Relaxed crystal structures

AgAu7(SeO3)8 (P-1), relaxed in optB86b-vdW:
{"group": "P-1", "cell": {"a": 9.057, "b": 9.653, "c": 7.364, "alpha": 80.81, "beta": 79.57, "gamma": 87.14}, "sites": [["Ag", "1a", 0, 0, 0], ["Au", "1d", 0.5, 0, 0], ["Au", "1c", 0, 0.5, 0], ["Au", "1e", 0.5, 0.5, 0], ["Au", "1b", 0, 0, 0.5], ["Au", "1f", 0.5, 0, 0.5], ["Au", "1g", 0, 0.5, 0.5], ["Au", "1h", 0.5, 0.5, 0.5], ["Se", "2i", 0.2298, 0.3032, 0.2477], ["Se", "2i", 0.7301, 0.3035, 0.2475], ["Se", "2i", 0.23, 0.8034, 0.2486], ["Se", "2i", 0.7294, 0.8037, 0.2482], ["O", "2i", 0.0895, 0.3142, 0.106], ["O", "2i", 0.5896, 0.3147, 0.1064], ["O", "2i", 0.0908, 0.8131, 0.1101], ["O", "2i", 0.588, 0.8143, 0.1078], ["O", "2i", 0.1315, 0.3313, 0.4608], ["O", "2i", 0.6318, 0.3317, 0.4607], ["O", "2i", 0.133, 0.8323, 0.463], ["O", "2i", 0.6306, 0.8312, 0.4629], ["O", "2i", 0.1965, 0.0281, 0.8174], ["O", "2i", 0.6954, 0.026, 0.82], ["O", "2i", 0.1947, 0.5268, 0.8189], ["O", "2i", 0.6949, 0.5271, 0.8189]]}

CuAu7(SeO3)8 (P-1), relaxed in optB86b-vdW:
{"group": "P-1", "cell": {"a": 8.97, "b": 9.632, "c": 7.39, "alpha": 81.49, "beta": 79.87, "gamma": 86.71}, "sites": [["Au", "1a", 0, 0, 0], ["Au", "1d", 0.5, 0, 0], ["Au", "1c", 0, 0.5, 0], ["Au", "1e", 0.5, 0.5, 0], ["Cu", "1b", 0, 0, 0.5], ["Au", "1f", 0.5, 0, 0.5], ["Au", "1g", 0, 0.5, 0.5], ["Au", "1h", 0.5, 0.5, 0.5], ["Se", "2i", 0.2331, 0.304, 0.2437], ["Se", "2i", 0.7327, 0.303, 0.2446], ["Se", "2i", 0.2281, 0.8105, 0.2554], ["Se", "2i", 0.7337, 0.8036, 0.2492], ["O", "2i", 0.0924, 0.3138, 0.1007], ["O", "2i", 0.59, 0.3138, 0.1046], ["O", "2i", 0.092, 0.8156, 0.1063], ["O", "2i", 0.5924, 0.8155, 0.1075], ["O", "2i", 0.1292, 0.329, 0.4548], ["O", "2i", 0.6351, 0.3309, 0.4578], ["O", "2i", 0.1255, 0.8495, 0.4594], ["O", "2i", 0.6332, 0.8305, 0.4613], ["O", "2i", 0.1901, 0.0266, 0.8097], ["O", "2i", 0.6962, 0.0207, 0.8195], ["O", "2i", 0.1951, 0.5266, 0.8197], ["O", "2i", 0.6952, 0.5253, 0.8181]]}

PbAu8O3(SeO3)7 (P1), relaxed in optB86b-vdW:
{"group": "P1", "cell": {"a": 9.379, "b": 9.332, "c": 7.256, "alpha": 79.2, "beta": 78.5, "gamma": 86.37}, "sites": [["Au", "1a", 0, 0, 0], ["Au", "1a", 0.5077, -0.0023, -0.005], ["Au", "1a", 0.0011, 0.4822, 0.0034], ["Au", "1a", 0.5066, 0.494, 0.007], ["Au", "1a", 0.0087, 0.0063, 0.4931], ["Au", "1a", 0.5013, -0.0075, 0.5026], ["Au", "1a", 0.006, 0.4872, 0.5448], ["Au", "1a", 0.4987, 0.4913, 0.5045], ["Pb", "1a", 0.2246, 0.2522, 0.281], ["Se", "1a", 0.728, 0.2811, 0.2512], ["Se", "1a", 0.2371, 0.8025, 0.2519], ["Se", "1a", 0.7316, 0.7868, 0.2574], ["Se", "1a", 0.2685, 0.2137, 0.7442], ["Se", "1a", 0.7682, 0.2008, 0.7434], ["Se", "1a", 0.2734, 0.693, 0.7663], ["Se", "1a", 0.7798, 0.7005, 0.7583], ["O", "1a", 0.0724, 0.2791, 0.0885], ["O", "1a", 0.5959, 0.299, 0.1034], ["O", "1a", 0.1039, 0.8149, 0.1101], ["O", "1a", 0.5964, 0.8052, 0.1163], ["O", "1a", 0.4179, 0.1833, 0.875], ["O", "1a", 0.897, 0.1842, 0.8928], ["O", "1a", 0.41, 0.6854, 0.9047], ["O", "1a", 0.9124, 0.6819, 0.9068], ["O", "1a", 0.1219, 0.3045, 0.553], ["O", "1a", 0.627, 0.3156, 0.4652], ["O", "1a", 0.1422, 0.8343, 0.4683], ["O", "1a", 0.6364, 0.8203, 0.4752], ["O", "1a", 0.3663, 0.1658, 0.5209], ["O", "1a", 0.8683, 0.173, 0.5248], ["O", "1a", 0.3696, 0.6657, 0.5471], ["O", "1a", 0.8856, 0.6734, 0.5426], ["O", "1a", 0.1888, 0.0404, 0.8132], ["O", "1a", 0.6966, 0.0234, 0.8074], ["O", "1a", 0.2023, 0.5167, 0.8415], ["O", "1a", 0.6978, 0.5306, 0.8154], ["O", "1a", 0.3305, 0.4546, 0.2009], ["O", "1a", 0.8078, 0.4535, 0.1816], ["O", "1a", 0.3155, 0.9794, 0.1812], ["O", "1a", 0.812, 0.9601, 0.1882]]}

CuAu7(SeO3)8 (P-1), relaxed in optB86b-vdW:
{"group": "P-1", "cell": {"a": 8.957, "b": 9.739, "c": 8.116, "alpha": 116.36, "beta": 82.33, "gamma": 87.02}, "sites": [["Cu", "1a", 0, 0, 0], ["Au", "1d", 0.5, 0, 0], ["Au", "1c", 0, 0.5, 0], ["Au", "1e", 0.5, 0.5, 0], ["Au", "2i", 0.9969, 0.2544, 0.5004], ["Au", "2i", 0.507, 0.248, 0.4969], ["Se", "2i", 0.2314, 0.4253, 0.2468], ["Se", "2i", 0.7285, 0.4312, 0.2524], ["Se", "2i", 0.2221, 0.9333, 0.2465], ["Se", "2i", 0.7388, 0.9271, 0.2411], ["O", "2i", 0.0882, 0.3676, 0.1071], ["O", "2i", 0.5891, 0.3693, 0.108], ["O", "2i", 0.0819, 0.882, 0.1061], ["O", "2i", 0.5917, 0.8693, 0.1071], ["O", "2i", 0.1329, 0.5574, 0.4608], ["O", "2i", 0.6282, 0.5666, 0.4633], ["O", "2i", 0.1258, 0.0663, 0.4617], ["O", "2i", 0.6416, 0.0629, 0.4562], ["O", "2i", 0.1851, 0.9452, 0.8359], ["O", "2i", 0.6935, 0.9308, 0.8131], ["O", "2i", 0.1958, 0.4347, 0.8172], ["O", "2i", 0.6964, 0.4375, 0.8191]]}

CuAu7(SeO3)8 (P-1), relaxed in optB86b-vdW:
{"group": "P-1", "cell": {"a": 8.97, "b": 9.617, "c": 8.206, "alpha": 116.89, "beta": 82.87, "gamma": 86.67}, "sites": [["Cu", "1a", 0, 0, 0], ["Au", "1d", 0.5, 0, 0], ["Au", "1c", 0, 0.5, 0], ["Au", "1e", 0.5, 0.5, 0], ["Au", "2i", 1.0026, 0.2467, 0.4953], ["Au", "2i", 0.4994, 0.2513, 0.5032], ["Se", "2i", 0.2335, 0.1763, 0.7449], ["Se", "2i", 0.7354, 0.1771, 0.7463], ["Se", "2i", 0.2282, 0.6876, 0.7544], ["Se", "2i", 0.7314, 0.6759, 0.747], ["O", "2i", 0.0951, 0.1124, 0.5991], ["O", "2i", 0.59, 0.119, 0.6102], ["O", "2i", 0.0894, 0.6205, 0.6088], ["O", "2i", 0.593, 0.6156, 0.6015], ["O", "2i", 0.1273, 0.3047, 0.9552], ["O", "2i", 0.6407, 0.3141, 0.9595], ["O", "2i", 0.1283, 0.8307, 0.9583], ["O", "2i", 0.6279, 0.8061, 0.958], ["O", "2i", 0.1943, 0.181, 0.3086], ["O", "2i", 0.6938, 0.182, 0.3211], ["O", "2i", 0.1911, 0.687, 0.3217], ["O", "2i", 0.6972, 0.6828, 0.3165]]}

CuAu7(SeO3)8 (P1), relaxed in optB86b-vdW:
{"group": "P1", "cell": {"a": 8.827, "b": 9.347, "c": 8.395, "alpha": 115.64, "beta": 84.12, "gamma": 85.46}, "sites": [["Cu", "1a", 0.0755, 0.0553, -0.0417], ["Au", "1a", 0.5063, 0.0118, 0.0061], ["Au", "1a", -0.0054, 0.4706, 0.0087], ["Au", "1a", 0.5059, 0.5035, -0.0014], ["Au", "1a", 0.0069, 0.2412, 0.4883], ["Au", "1a", 0.9952, 0.7555, 0.5034], ["Au", "1a", 0.4886, 0.2657, 0.5295], ["Au", "1a", 0.5024, 0.7466, 0.4938], ["Se", "1a", 0.2424, 0.1568, 0.7295], ["Se", "1a", 0.7665, 0.817, 0.2484], ["Se", "1a", 0.7445, 0.1746, 0.7463], ["Se", "1a", 0.2584, 0.8262, 0.2538], ["Se", "1a", 0.2254, 0.695, 0.7564], ["Se", "1a", 0.7645, 0.3018, 0.2499], ["Se", "1a", 0.738, 0.6759, 0.7443], ["Se", "1a", 0.2652, 0.3393, 0.2682], ["O", "1a", 0.1066, 0.094, 0.582], ["O", "1a", 0.8972, 0.8947, 0.4019], ["O", "1a", 0.5856, 0.1244, 0.6307], ["O", "1a", 0.4106, 0.881, 0.3817], ["O", "1a", 0.0916, 0.6175, 0.6054], ["O", "1a", 0.9055, 0.3812, 0.3926], ["O", "1a", 0.5962, 0.6127, 0.6037], ["O", "1a", 0.3927, 0.4042, 0.4256], ["O", "1a", 0.1135, 0.2496, 0.9335], ["O", "1a", 0.8853, 0.685, 0.0575], ["O", "1a", 0.6628, 0.3177, 0.9547], ["O", "1a", 0.3495, 0.6908, 0.0461], ["O", "1a", 0.1134, 0.8469, 0.9356], ["O", "1a", 0.8624, 0.1343, 0.0799], ["O", "1a", 0.6329, 0.8031, 0.9475], ["O", "1a", 0.3842, 0.2249, 0.0704], ["O", "1a", 0.1963, 0.1797, 0.3028], ["O", "1a", 0.8043, 0.8231, 0.6858], ["O", "1a", 0.6766, 0.187, 0.3467], ["O", "1a", 0.3093, 0.8228, 0.6752], ["O", "1a", 0.1884, 0.687, 0.3231], ["O", "1a", 0.8166, 0.3096, 0.6713], ["O", "1a", 0.6986, 0.6756, 0.3155], ["O", "1a", 0.2867, 0.3269, 0.7062]]}
